Relaxed structures from a DFT study of gaseous Mn(allyl)2; name: bis(allyl)manganese

They can include metastable forms and fragments. An ion may have rearranged or come apart. Learned potentials proposed many of the starting structures.

The neutral form of Mn(allyl)2 (6 C, 10 H and 1 Mn atoms, quartet), relaxed in ωB97X-D3(BJ):
17
pbc="F F F"
Mn 0.11 -0.198 0.051
C 1.037 0.636 -1.7
C 1.864 0.885 -0.591
C 1.391 1.434 0.613
H 1.418 0.092 -2.566
H 0.196 1.315 -1.904
H 2.812 0.329 -0.545
H 2.038 1.492 1.49
H 0.576 2.172 0.581
C -1.196 -0.407 1.655
C -1.297 -1.463 0.703
C -1.556 -1.208 -0.674
H -1.873 0.456 1.581
H -0.871 -0.638 2.672
H -0.888 -2.445 0.978
H -1.498 -2.035 -1.387
H -2.265 -0.417 -0.956

The cation of Mn(allyl)2 (6 C, 10 H and 1 Mn atoms, charge +1, quintet), relaxed in ωB97X-D3(BJ):
17
pbc="F F F"
Mn -0.274 -0.431 -1.624
C 1.451 0.868 -1.592
C 1.32 0.442 -0.288
C 0.402 1.065 0.741
H 2.265 0.496 -2.226
H 0.959 1.797 -1.922
H 2.005 -0.333 0.08
H 0.989 1.657 1.464
H -0.28 1.777 0.243
C -0.405 -0.045 1.444
C -0.705 -1.18 0.475
C -1.799 -1.252 -0.367
H -1.339 0.364 1.858
H 0.167 -0.454 2.291
H -0.09 -2.084 0.579
H -2.087 -2.209 -0.823
H -2.579 -0.477 -0.334

The anion of Mn(allyl)2 (6 C, 10 H and 1 Mn atoms, charge -1, quintet), relaxed in ωB97X-D3(BJ):
17
pbc="F F F"
Mn -0.263 -0.311 -0.037
C 1.104 0.353 1.796
C 0.634 -0.97 1.743
C 0.981 -1.979 0.788
H 2.044 0.642 1.314
H 0.709 1.039 2.553
H -0.201 -1.213 2.42
H 1.97 -1.949 0.311
H 0.58 -2.988 0.944
C -2.062 0.726 -0.845
C -0.969 0.581 -1.762
C 0.285 1.229 -1.695
H -2.201 1.683 -0.323
H -2.995 0.199 -1.077
H -1.062 -0.225 -2.509
H 0.398 2.186 -1.174
H 1.048 0.997 -2.446
